Relaxed structures from a DFT study of an adlayer of Al(CH3) on Al-terminated Al3Ta(110)

They can include metastable forms and reference structures, such as a clean host or a free molecule. Learned potentials proposed many of the starting structures, and made any amorphous part.

A slab (Al78C12H36Ta18), relaxed in rev-vdW-DF2 with the first 48 atoms held:
144
Lattice="10.8783 0 0 -2.7196 12.8247 0 0 0 27.5" pbc="T T F"
Al 1.36 2.138 6
Al 4.079 2.138 6
Al 6.799 2.138 6
Al 9.518 2.138 6
Al -1.36 6.412 6
Al 1.36 6.412 6
Al 4.079 6.412 6
Al 6.799 6.412 6
Al -1.36 10.687 6
Al 1.36 10.687 6
Al 4.079 10.687 6
Al 6.799 10.687 6
Al 0 0 7.36
Ta 2.72 0 7.36
Al 5.439 0 7.36
Ta 8.159 0 7.36
Ta 0 4.275 7.36
Al 2.72 4.275 7.36
Ta 5.439 4.275 7.36
Al 8.159 4.275 7.36
Al 0 8.55 7.36
Ta 2.72 8.55 7.36
Al 5.439 8.55 7.36
Ta 8.159 8.55 7.36
Al 1.36 2.138 8.72
Al 4.079 2.138 8.72
Al 6.799 2.138 8.72
Al 9.518 2.138 8.72
Al -1.36 6.412 8.72
Al 1.36 6.412 8.72
Al 4.079 6.412 8.72
Al 6.799 6.412 8.72
Al -1.36 10.687 8.72
Al 1.36 10.687 8.72
Al 4.079 10.687 8.72
Al 6.799 10.687 8.72
Ta 0 0 10.079
Al 2.72 0 10.079
Ta 5.439 0 10.079
Al 8.159 0 10.079
Al 0 4.275 10.079
Ta 2.72 4.275 10.079
Al 5.439 4.275 10.079
Ta 8.159 4.275 10.079
Ta 0 8.55 10.079
Al 2.72 8.55 10.079
Ta 5.439 8.55 10.079
Al 8.159 8.55 10.079
Al 1.36 2.137 11.372
Al 6.799 2.137 11.426
Al -1.36 6.412 11.426
Al 4.079 6.412 11.372
Al 1.36 10.687 11.426
Al 6.799 10.687 11.372
Al 4.082 2.136 11.462
Al 9.516 2.139 11.462
Al 1.357 6.414 11.462
Al 6.801 6.411 11.462
Al -1.357 10.686 11.462
Al 4.077 10.689 11.462
Ta 2.721 0.002 12.748
Ta -0.001 4.273 12.748
Ta 5.44 4.277 12.748
Ta 2.719 8.548 12.748
Ta 8.16 8.552 12.748
Ta 5.438 12.823 12.748
Al 5.439 0 12.929
Al 8.159 4.275 12.929
Al 0 8.55 12.929
Al 0 0 13.001
Al 2.72 4.275 13.001
Al 5.439 8.55 13.001
Al 1.36 2.137 13.964
Al 4.08 6.412 13.964
Al 6.799 10.687 13.963
Al 6.799 2.138 14.165
Al 9.5 2.085 14.181
Al 4.097 2.189 14.181
Al -1.359 6.412 14.165
Al 1.342 6.361 14.181
Al 6.817 6.465 14.181
Al 4.061 10.635 14.181
Al -1.341 10.739 14.181
Al 1.36 10.687 14.165
Al 3.122 0.06 15.552
Al -0.403 4.213 15.552
Al 5.842 4.336 15.552
Al 2.318 8.489 15.552
Al 8.563 8.611 15.552
Al 5.036 12.764 15.552
H 0.931 1.077 16.507
Al 5.43 1.341 16.457
Al 8.168 2.933 16.458
H 1.785 3.191 16.507
H 3.654 5.358 16.507
Al 8.15 5.617 16.458
Al 0.01 7.208 16.457
H 4.507 7.47 16.508
H 6.371 9.628 16.503
Al -0.008 9.892 16.458
Al 2.728 11.483 16.458
H 7.229 11.749 16.503
C 1.727 0.443 16.934
C 0.993 3.831 16.933
C 4.447 4.719 16.933
C 3.713 8.107 16.933
C 7.167 8.995 16.932
C 6.431 12.379 16.932
H 9.639 0.465 17.301
H 3.953 3.808 17.293
H 1.488 4.742 17.291
H 6.677 8.084 17.298
H 4.206 9.019 17.294
H -1.483 12.356 17.297
H 2.147 0.972 17.803
H 0.572 3.308 17.806
H 4.868 5.244 17.805
H 3.293 7.581 17.805
H 7.587 9.526 17.8
H 6.012 11.845 17.799
C 5.191 1.81 18.383
C 8.407 2.465 18.383
C 7.912 6.085 18.383
C 0.249 6.739 18.383
C -0.247 10.356 18.384
C 2.967 11.018 18.384
H 8.041 1.464 18.645
H 4.118 1.766 18.63
H 9.48 2.51 18.631
H 5.556 2.811 18.644
H -0.116 5.738 18.643
H 6.839 6.038 18.632
H 1.322 6.785 18.63
H 8.276 7.086 18.645
H 2.61 10.014 18.646
H -1.319 10.301 18.635
H 4.039 11.073 18.635
H 0.111 11.36 18.646
H 5.715 1.08 19.015
H 7.882 3.196 19.015
H 8.438 5.355 19.015
H -0.276 7.469 19.015
H 0.286 9.63 19.014
H 2.434 11.744 19.014

A slab (Al78C12H36Ta18), relaxed in rev-vdW-DF2 with the first 48 atoms held:
144
Lattice="10.8783 0 0 -2.7196 12.8247 0 0 0 27.5" pbc="T T F"
Al 1.36 2.138 6
Al 4.079 2.138 6
Al 6.799 2.138 6
Al 9.518 2.138 6
Al -1.36 6.412 6
Al 1.36 6.412 6
Al 4.079 6.412 6
Al 6.799 6.412 6
Al -1.36 10.687 6
Al 1.36 10.687 6
Al 4.079 10.687 6
Al 6.799 10.687 6
Al 0 0 7.36
Ta 2.72 0 7.36
Al 5.439 0 7.36
Ta 8.159 0 7.36
Ta 0 4.275 7.36
Al 2.72 4.275 7.36
Ta 5.439 4.275 7.36
Al 8.159 4.275 7.36
Al 0 8.55 7.36
Ta 2.72 8.55 7.36
Al 5.439 8.55 7.36
Ta 8.159 8.55 7.36
Al 1.36 2.138 8.72
Al 4.079 2.138 8.72
Al 6.799 2.138 8.72
Al 9.518 2.138 8.72
Al -1.36 6.412 8.72
Al 1.36 6.412 8.72
Al 4.079 6.412 8.72
Al 6.799 6.412 8.72
Al -1.36 10.687 8.72
Al 1.36 10.687 8.72
Al 4.079 10.687 8.72
Al 6.799 10.687 8.72
Ta 0 0 10.079
Al 2.72 0 10.079
Ta 5.439 0 10.079
Al 8.159 0 10.079
Al 0 4.275 10.079
Ta 2.72 4.275 10.079
Al 5.439 4.275 10.079
Ta 8.159 4.275 10.079
Ta 0 8.55 10.079
Al 2.72 8.55 10.079
Ta 5.439 8.55 10.079
Al 8.159 8.55 10.079
Al 1.36 2.137 11.372
Al 6.799 2.137 11.426
Al -1.36 6.412 11.426
Al 4.079 6.412 11.372
Al 1.36 10.687 11.426
Al 6.799 10.687 11.372
Al 4.082 2.136 11.462
Al 9.516 2.139 11.462
Al 1.357 6.414 11.462
Al 6.801 6.411 11.462
Al -1.357 10.686 11.462
Al 4.077 10.689 11.462
Ta 2.721 0.002 12.748
Ta -0.001 4.273 12.748
Ta 5.44 4.277 12.748
Ta 2.719 8.548 12.748
Ta 8.16 8.552 12.748
Ta 5.438 12.823 12.748
Al 5.439 0 12.929
Al 8.159 4.275 12.929
Al 0 8.55 12.929
Al 0 0 13.001
Al 2.72 4.275 13.001
Al 5.439 8.55 13.001
Al 1.36 2.138 13.964
Al 4.08 6.412 13.964
Al 6.8 10.687 13.963
Al 6.799 2.138 14.165
Al 9.5 2.086 14.181
Al 4.097 2.189 14.181
Al -1.36 6.413 14.165
Al 1.341 6.36 14.181
Al 6.817 6.465 14.181
Al 4.061 10.635 14.181
Al -1.341 10.739 14.181
Al 1.36 10.687 14.164
Al 3.121 0.06 15.552
Al -0.404 4.215 15.551
Al 5.841 4.336 15.552
Al 2.318 8.489 15.552
Al 8.562 8.611 15.551
Al 5.036 12.764 15.552
H 0.927 1.073 16.5
Al 5.43 1.341 16.457
Al 8.166 2.934 16.458
H 1.788 3.2 16.502
H 3.647 5.35 16.505
Al 8.149 5.617 16.457
Al 0.009 7.209 16.457
H 4.51 7.471 16.504
H 6.371 9.629 16.503
Al -0.008 9.892 16.458
Al 2.728 11.482 16.458
H 7.231 11.753 16.502
C 1.726 0.446 16.932
C 0.991 3.831 16.932
C 4.445 4.72 16.933
C 3.713 8.103 16.932
C 7.167 8.996 16.932
C 6.432 12.381 16.932
H 9.638 0.467 17.302
H 3.957 3.808 17.3
H 1.479 4.741 17.301
H 6.677 8.086 17.299
H 4.203 9.014 17.299
H -1.48 12.361 17.304
H 2.145 0.985 17.796
H 0.572 3.296 17.799
H 4.865 5.253 17.801
H 3.294 7.571 17.8
H 7.587 9.529 17.8
H 6.014 11.845 17.799
C 5.192 1.805 18.384
C 8.405 2.47 18.384
C 7.91 6.084 18.383
C 0.247 6.743 18.383
C -0.246 10.357 18.384
C 2.969 11.015 18.383
H 8.05 1.466 18.646
H 4.12 1.747 18.634
H 9.477 2.528 18.635
H 5.547 2.81 18.645
H -0.111 5.739 18.644
H 6.838 6.03 18.633
H 1.319 6.798 18.634
H 8.269 7.087 18.645
H 2.611 10.011 18.644
H -1.318 10.302 18.635
H 4.041 11.069 18.631
H 0.112 11.36 18.646
H 5.727 1.08 19.013
H 7.87 3.196 19.014
H 8.442 5.357 19.014
H -0.286 7.469 19.013
H 0.287 9.63 19.014
H 2.438 11.741 19.014

A slab (Al78C12H36Ta18), relaxed in rev-vdW-DF2 with the first 48 atoms held:
144
Lattice="10.8783 0 0 -2.7196 12.8247 0 0 0 27.5" pbc="T T F"
Al 1.36 2.138 6
Al 4.079 2.138 6
Al 6.799 2.138 6
Al 9.518 2.138 6
Al -1.36 6.412 6
Al 1.36 6.412 6
Al 4.079 6.412 6
Al 6.799 6.412 6
Al -1.36 10.687 6
Al 1.36 10.687 6
Al 4.079 10.687 6
Al 6.799 10.687 6
Al 0 0 7.36
Ta 2.72 0 7.36
Al 5.439 0 7.36
Ta 8.159 0 7.36
Ta 0 4.275 7.36
Al 2.72 4.275 7.36
Ta 5.439 4.275 7.36
Al 8.159 4.275 7.36
Al 0 8.55 7.36
Ta 2.72 8.55 7.36
Al 5.439 8.55 7.36
Ta 8.159 8.55 7.36
Al 1.36 2.138 8.72
Al 4.079 2.138 8.72
Al 6.799 2.138 8.72
Al 9.518 2.138 8.72
Al -1.36 6.412 8.72
Al 1.36 6.412 8.72
Al 4.079 6.412 8.72
Al 6.799 6.412 8.72
Al -1.36 10.687 8.72
Al 1.36 10.687 8.72
Al 4.079 10.687 8.72
Al 6.799 10.687 8.72
Ta 0 0 10.079
Al 2.72 0 10.079
Ta 5.439 0 10.079
Al 8.159 0 10.079
Al 0 4.275 10.079
Ta 2.72 4.275 10.079
Al 5.439 4.275 10.079
Ta 8.159 4.275 10.079
Ta 0 8.55 10.079
Al 2.72 8.55 10.079
Ta 5.439 8.55 10.079
Al 8.159 8.55 10.079
Al 1.359 2.136 11.382
Al 6.801 2.138 11.416
Al -1.36 6.412 11.428
Al 4.08 6.412 11.368
Al 1.358 10.687 11.416
Al 6.8 10.688 11.382
Al 4.084 2.136 11.46
Al 9.516 2.14 11.459
Al 1.355 6.412 11.462
Al 6.804 6.412 11.462
Al -1.357 10.684 11.46
Al 4.075 10.689 11.46
Ta 5.44 4.277 12.747
Ta 2.719 8.547 12.746
Ta 2.722 0.001 12.754
Ta -0.004 4.273 12.755
Ta 8.164 8.552 12.756
Ta 5.437 12.823 12.753
Al 5.439 0 12.926
Al 8.158 4.285 12.924
Al 0.002 8.54 12.924
Al 0 0 12.994
Al 2.716 4.274 12.998
Al 5.443 8.55 12.999
Al 1.353 2.14 13.983
Al 4.08 6.412 13.956
Al 6.807 10.684 13.983
Al 6.78 2.154 14.137
Al 1.38 10.67 14.137
Al 9.483 2.078 14.172
Al 4.086 2.195 14.179
Al -1.359 6.412 14.172
Al 1.359 6.356 14.187
Al 6.801 6.468 14.188
Al 4.073 10.63 14.178
Al -1.323 10.746 14.174
Al 3.144 0.01 15.516
Al -0.507 4.244 15.527
Al 8.669 8.579 15.528
Al 5.018 12.815 15.515
Al 5.747 4.338 15.553
Al 2.414 8.487 15.553
Al 5.425 1.361 16.429
Al 8.023 5.617 16.446
Al 0.139 7.204 16.445
Al 2.737 11.465 16.427
Al 8.096 2.921 16.455
H 3.543 5.348 16.525
H 4.62 7.478 16.521
Al 0.067 9.9 16.456
H 1.682 4.026 16.935
C 4.348 4.715 16.938
C 3.816 8.111 16.935
H 6.482 8.793 16.94
H 0.98 0.275 16.968
H 7.184 12.547 16.965
C 2.049 0.503 17.101
C 0.626 3.755 17.079
C 7.538 9.062 17.083
C 6.115 12.317 17.098
H 0.547 2.665 17.187
H 7.617 10.152 17.196
H 6.005 11.233 17.242
H 2.162 1.586 17.25
H 3.878 3.79 17.297
H 4.285 9.037 17.293
H 4.775 5.237 17.809
H 3.391 7.59 17.807
H 2.395 0.01 18.018
H 0.275 4.197 18.02
H 7.89 8.618 18.022
H 5.769 12.805 18.017
C 8.606 2.525 18.345
C -0.441 10.291 18.348
C 5.225 1.805 18.366
H 9.528 1.928 18.364
C 7.664 6.062 18.358
H 1.421 6.151 18.409
H 6.746 6.667 18.414
C 0.502 6.754 18.355
H -1.361 10.892 18.369
C 2.939 11.019 18.364
H 4.161 1.735 18.643
H 5.581 2.81 18.63
H 2.586 10.013 18.626
H 4.004 11.09 18.639
H 7.834 1.993 18.914
H 8.816 3.474 18.861
H 7.488 5.132 18.919
H -0.3 6.196 18.857
H 8.468 6.617 18.86
H 0.676 7.683 18.918
H -0.655 9.341 18.86
H 0.333 10.818 18.918
H 5.779 1.075 18.974
H 2.385 11.748 18.973

A slab (Al79C13H39Ta18), relaxed in rev-vdW-DF2 with the first 48 atoms held:
149
Lattice="10.8783 0 0 -2.7196 12.8247 0 0 0 27.5" pbc="T T F"
Al 1.36 2.138 6
Al 4.079 2.138 6
Al 6.799 2.138 6
Al 9.518 2.138 6
Al -1.36 6.412 6
Al 1.36 6.412 6
Al 4.079 6.412 6
Al 6.799 6.412 6
Al -1.36 10.687 6
Al 1.36 10.687 6
Al 4.079 10.687 6
Al 6.799 10.687 6
Al 0 0 7.36
Ta 2.72 0 7.36
Al 5.439 0 7.36
Ta 8.159 0 7.36
Ta 0 4.275 7.36
Al 2.72 4.275 7.36
Ta 5.439 4.275 7.36
Al 8.159 4.275 7.36
Al 0 8.55 7.36
Ta 2.72 8.55 7.36
Al 5.439 8.55 7.36
Ta 8.159 8.55 7.36
Al 1.36 2.138 8.72
Al 4.079 2.138 8.72
Al 6.799 2.138 8.72
Al 9.518 2.138 8.72
Al -1.36 6.412 8.72
Al 1.36 6.412 8.72
Al 4.079 6.412 8.72
Al 6.799 6.412 8.72
Al -1.36 10.687 8.72
Al 1.36 10.687 8.72
Al 4.079 10.687 8.72
Al 6.799 10.687 8.72
Ta 0 0 10.079
Al 2.72 0 10.079
Ta 5.439 0 10.079
Al 8.159 0 10.079
Al 0 4.275 10.079
Ta 2.72 4.275 10.079
Al 5.439 4.275 10.079
Ta 8.159 4.275 10.079
Ta 0 8.55 10.079
Al 2.72 8.55 10.079
Ta 5.439 8.55 10.079
Al 8.159 8.55 10.079
Al 1.355 2.136 11.416
Al 4.08 2.146 11.433
Al 9.514 2.127 11.436
Al -1.354 6.405 11.446
Al 1.365 6.413 11.415
Al 4.081 6.415 11.445
Al 6.803 6.41 11.369
Al -1.362 10.685 11.405
Al 1.355 10.69 11.441
Al 4.076 10.691 11.381
Al 6.797 10.686 11.449
Al 6.797 2.139 11.468
Ta 2.721 8.563 12.749
Ta 2.697 0.012 12.773
Ta 0.015 4.255 12.773
Ta 5.443 4.285 12.757
Ta 8.162 8.545 12.751
Ta 5.433 12.819 12.761
Al 2.739 4.287 12.914
Al 0.004 8.54 12.916
Al 8.136 12.798 12.903
Al 5.441 0.031 12.997
Al 8.158 4.233 13.021
Al 5.439 8.559 12.988
Al 6.793 6.413 13.95
Al 4.081 10.692 13.982
Al 1.369 2.13 14.122
Al 9.555 2.115 14.136
Al -1.35 6.389 14.146
Al 1.321 6.419 14.128
Al 4.032 6.503 14.148
Al -1.342 10.659 14.107
Al 1.33 10.715 14.127
Al 4.071 2.108 14.15
Al 6.807 2.131 14.25
Al 6.84 10.614 14.165
Al 4.74 4.304 15.418
Al 2.225 8.598 15.522
Al 6.036 12.789 15.485
Al 0.234 4.279 15.576
Al 8.49 8.471 15.55
Al -0.211 12.758 15.578
H 5.012 0.136 16.031
H 8.708 4.758 16.268
Al -0.089 7.196 16.435
H 6.179 7.669 16.421
Al 0.202 1.256 16.483
Al 2.567 2.972 16.507
Al 2.557 5.662 16.468
Al -0.064 9.864 16.457
Al 8.35 11.402 16.48
C 1.452 12.815 16.733
Al 6.366 2.499 16.792
H 9.091 3.107 16.833
C 9.472 4.139 16.769
H 5.926 5.65 16.763
H 4.474 8.891 16.828
C 7.097 8.026 16.924
C 3.422 9.155 17.012
C 5.942 4.612 17.143
H 3.349 10.251 17.08
H 3.984 12.483 17.106
C 5.068 12.317 17.156
H 5.227 11.237 17.294
H 1.645 11.895 17.298
H 7.014 4.505 17.41
H 4.166 0.813 17.461
H 6.803 8.879 17.55
H 7.456 7.231 17.598
H 9.615 4.51 17.792
H 3.132 8.749 17.989
H 5.359 4.614 18.073
H 5.457 12.82 18.05
C 3.073 6.168 18.332
H 4.069 6.636 18.33
C -0.193 1.659 18.404
C -0.254 6.762 18.385
C 0.238 10.26 18.402
C 8.008 10.978 18.407
C 2.842 2.634 18.464
H 9.65 1.369 18.636
H 1.295 10.068 18.647
H 6.94 11.086 18.642
C 6.525 2.053 18.712
H -0.071 2.718 18.664
H 0.183 5.794 18.669
H -1.324 6.749 18.651
H 8.319 9.961 18.677
H 0.007 11.299 18.675
H 2.691 1.585 18.754
H 3.856 2.925 18.775
H 2.371 6.87 18.799
H 6.186 1.039 18.959
H 7.586 2.13 19.008
H 2.131 3.246 19.037
H 3.116 5.27 18.965
H 0.231 7.54 18.99
H -0.38 9.602 19.027
H -2.312 11.68 19.042
H 0.468 1.069 19.054
H 5.967 2.768 19.334

A slab (Al79C13H39Ta18), relaxed in rev-vdW-DF2 with the first 48 atoms held:
149
Lattice="10.8783 0 0 -2.7196 12.8247 0 0 0 27.5" pbc="T T F"
Al 1.36 2.138 6
Al 4.079 2.138 6
Al 6.799 2.138 6
Al 9.518 2.138 6
Al -1.36 6.412 6
Al 1.36 6.412 6
Al 4.079 6.412 6
Al 6.799 6.412 6
Al -1.36 10.687 6
Al 1.36 10.687 6
Al 4.079 10.687 6
Al 6.799 10.687 6
Al 0 0 7.36
Ta 2.72 0 7.36
Al 5.439 0 7.36
Ta 8.159 0 7.36
Ta 0 4.275 7.36
Al 2.72 4.275 7.36
Ta 5.439 4.275 7.36
Al 8.159 4.275 7.36
Al 0 8.55 7.36
Ta 2.72 8.55 7.36
Al 5.439 8.55 7.36
Ta 8.159 8.55 7.36
Al 1.36 2.138 8.72
Al 4.079 2.138 8.72
Al 6.799 2.138 8.72
Al 9.518 2.138 8.72
Al -1.36 6.412 8.72
Al 1.36 6.412 8.72
Al 4.079 6.412 8.72
Al 6.799 6.412 8.72
Al -1.36 10.687 8.72
Al 1.36 10.687 8.72
Al 4.079 10.687 8.72
Al 6.799 10.687 8.72
Ta 0 0 10.079
Al 2.72 0 10.079
Ta 5.439 0 10.079
Al 8.159 0 10.079
Al 0 4.275 10.079
Ta 2.72 4.275 10.079
Al 5.439 4.275 10.079
Ta 8.159 4.275 10.079
Ta 0 8.55 10.079
Al 2.72 8.55 10.079
Ta 5.439 8.55 10.079
Al 8.159 8.55 10.079
Al 1.355 2.136 11.416
Al 4.08 2.146 11.433
Al 9.514 2.127 11.436
Al -1.354 6.405 11.446
Al 1.365 6.413 11.415
Al 4.081 6.415 11.445
Al 6.803 6.41 11.369
Al -1.362 10.685 11.405
Al 1.355 10.69 11.441
Al 4.076 10.691 11.381
Al 6.797 10.686 11.449
Al 6.797 2.139 11.468
Ta 2.721 8.563 12.749
Ta 2.697 0.012 12.774
Ta 0.015 4.255 12.773
Ta 5.443 4.285 12.757
Ta 8.161 8.545 12.75
Ta 5.432 12.818 12.76
Al 2.739 4.287 12.913
Al 0.004 8.54 12.916
Al 8.135 12.797 12.903
Al 5.441 0.031 12.997
Al 8.158 4.233 13.022
Al 5.439 8.559 12.988
Al 6.793 6.412 13.95
Al 4.08 10.692 13.982
Al 1.369 2.13 14.121
Al 9.555 2.115 14.136
Al -1.35 6.389 14.146
Al 1.321 6.419 14.128
Al 4.032 6.503 14.147
Al -1.342 10.658 14.107
Al 1.33 10.716 14.128
Al 4.072 2.109 14.151
Al 6.807 2.13 14.249
Al 6.839 10.614 14.164
Al 4.742 4.305 15.418
Al 8.491 8.471 15.55
Al 2.225 8.599 15.522
Al 6.034 12.788 15.483
Al 0.237 4.278 15.575
Al -0.214 12.758 15.578
H 5.006 0.148 16.035
H 8.727 4.791 16.305
Al -0.088 7.197 16.434
H 6.18 7.662 16.414
Al 0.199 1.256 16.482
Al 2.569 2.972 16.506
Al 2.559 5.662 16.468
Al -0.064 9.864 16.458
Al 8.348 11.402 16.48
C 1.448 12.813 16.735
Al 6.353 2.49 16.789
H 9.079 3.115 16.811
C 9.482 4.14 16.777
H 5.934 5.646 16.765
H 4.471 8.882 16.836
C 7.093 8.028 16.92
C 3.419 9.151 17.015
C 5.944 4.607 17.142
H 3.351 10.248 17.082
H 3.982 12.475 17.102
C 5.066 12.314 17.154
H 5.229 11.234 17.292
H 1.648 11.888 17.29
H 7.016 4.492 17.407
H 4.155 0.803 17.472
H 6.79 8.885 17.537
H 7.452 7.241 17.603
H 9.642 4.475 17.81
H 3.122 8.747 17.991
H 5.451 12.819 18.048
H 5.363 4.611 18.073
C 3.073 6.167 18.333
H 4.068 6.636 18.332
C -0.198 1.654 18.403
C -0.254 6.76 18.384
C 0.238 10.26 18.402
C 8.007 10.974 18.405
C 2.836 2.635 18.464
H 9.64 1.376 18.629
H -1.325 6.737 18.646
H 1.294 10.065 18.648
H 6.941 11.088 18.643
C 6.511 2.042 18.709
H -0.064 2.71 18.67
H 0.19 5.796 18.668
H 8.312 9.954 18.672
H 0.009 11.3 18.674
H 2.68 1.587 18.755
H 3.849 2.924 18.779
H 2.369 6.867 18.8
H 6.177 1.027 18.955
H 7.572 2.125 19.005
H 2.123 3.249 19.033
H 3.117 5.268 18.964
H 0.222 7.542 18.99
H -0.383 9.604 19.027
H -2.307 11.67 19.042
H 0.453 1.052 19.054
H 5.949 2.754 19.331

A slab (Al79C13H39Ta18), relaxed in rev-vdW-DF2 with the first 48 atoms held:
149
Lattice="10.8783 0 0 -2.7196 12.8247 0 0 0 27.5" pbc="T T F"
Al 1.36 2.138 6
Al 4.079 2.138 6
Al 6.799 2.138 6
Al 9.518 2.138 6
Al -1.36 6.412 6
Al 1.36 6.412 6
Al 4.079 6.412 6
Al 6.799 6.412 6
Al -1.36 10.687 6
Al 1.36 10.687 6
Al 4.079 10.687 6
Al 6.799 10.687 6
Al 0 0 7.36
Ta 2.72 0 7.36
Al 5.439 0 7.36
Ta 8.159 0 7.36
Ta 0 4.275 7.36
Al 2.72 4.275 7.36
Ta 5.439 4.275 7.36
Al 8.159 4.275 7.36
Al 0 8.55 7.36
Ta 2.72 8.55 7.36
Al 5.439 8.55 7.36
Ta 8.159 8.55 7.36
Al 1.36 2.138 8.72
Al 4.079 2.138 8.72
Al 6.799 2.138 8.72
Al 9.518 2.138 8.72
Al -1.36 6.412 8.72
Al 1.36 6.412 8.72
Al 4.079 6.412 8.72
Al 6.799 6.412 8.72
Al -1.36 10.687 8.72
Al 1.36 10.687 8.72
Al 4.079 10.687 8.72
Al 6.799 10.687 8.72
Ta 0 0 10.079
Al 2.72 0 10.079
Ta 5.439 0 10.079
Al 8.159 0 10.079
Al 0 4.275 10.079
Ta 2.72 4.275 10.079
Al 5.439 4.275 10.079
Ta 8.159 4.275 10.079
Ta 0 8.55 10.079
Al 2.72 8.55 10.079
Ta 5.439 8.55 10.079
Al 8.159 8.55 10.079
Al 1.354 2.136 11.416
Al 4.08 2.146 11.433
Al 9.513 2.127 11.436
Al -1.355 6.405 11.446
Al 1.365 6.413 11.415
Al 4.081 6.415 11.445
Al 6.803 6.41 11.368
Al -1.363 10.685 11.405
Al 1.354 10.69 11.441
Al 4.075 10.691 11.381
Al 6.796 10.686 11.449
Al 6.796 2.139 11.468
Ta 2.72 8.563 12.749
Ta 2.696 0.012 12.774
Ta 0.014 4.255 12.773
Ta 5.441 4.285 12.757
Ta 8.16 8.545 12.75
Ta 5.431 12.819 12.76
Al 2.737 4.286 12.913
Al 0.003 8.539 12.916
Al 8.134 12.797 12.904
Al 5.44 0.031 12.998
Al 8.157 4.233 13.021
Al 5.438 8.56 12.988
Al 6.791 6.413 13.95
Al 4.079 10.692 13.982
Al 1.367 2.13 14.122
Al 9.554 2.115 14.136
Al -1.351 6.388 14.146
Al 1.319 6.418 14.128
Al 4.03 6.503 14.147
Al -1.344 10.657 14.108
Al 1.328 10.716 14.128
Al 4.07 2.109 14.152
Al 6.806 2.13 14.249
Al 6.838 10.614 14.166
Al 4.737 4.306 15.419
Al 2.221 8.597 15.521
Al 6.029 12.789 15.482
Al 0.229 4.278 15.575
Al 8.484 8.468 15.551
Al -0.219 12.758 15.577
H 5 0.154 16.04
H 8.705 4.761 16.269
Al -0.093 7.193 16.434
H 6.172 7.664 16.417
Al 0.194 1.256 16.482
Al 2.562 2.972 16.507
Al 2.554 5.662 16.469
Al -0.071 9.86 16.457
Al 8.343 11.401 16.479
C 1.44 12.811 16.737
Al 6.351 2.494 16.789
H 9.082 3.109 16.831
C 9.467 4.14 16.769
H 5.929 5.647 16.764
H 4.466 8.883 16.837
C 7.087 8.026 16.922
C 3.414 9.15 17.016
C 5.939 4.609 17.144
H 3.345 10.247 17.085
H 3.976 12.474 17.099
C 5.061 12.312 17.152
H 5.223 11.233 17.287
H 1.642 11.881 17.284
H 7.011 4.496 17.412
H 4.144 0.793 17.482
H 6.79 8.882 17.542
H 7.446 7.235 17.601
H 9.611 4.509 17.792
H 3.117 8.744 17.991
H 5.445 12.815 18.047
H 5.356 4.614 18.074
C 3.071 6.166 18.333
H 4.066 6.636 18.331
C -0.204 1.658 18.402
C -0.255 6.761 18.385
C 0.231 10.256 18.401
C 8.002 10.975 18.405
C 2.832 2.637 18.465
H 9.636 1.374 18.63
H 1.287 10.061 18.648
H 6.934 11.086 18.641
C 6.506 2.041 18.708
H -0.077 2.716 18.664
H 0.18 5.792 18.669
H -1.325 6.75 18.653
H 8.31 9.957 18.674
H 0.003 11.296 18.674
H 2.677 1.59 18.757
H 3.845 2.928 18.778
H 2.368 6.864 18.803
H 6.167 1.026 18.948
H 7.565 2.118 19.01
H 2.119 3.251 19.035
H 3.118 5.266 18.963
H 0.233 7.538 18.988
H -0.39 9.599 19.025
H -2.316 11.675 19.041
H 0.451 1.064 19.054
H 5.943 2.753 19.33
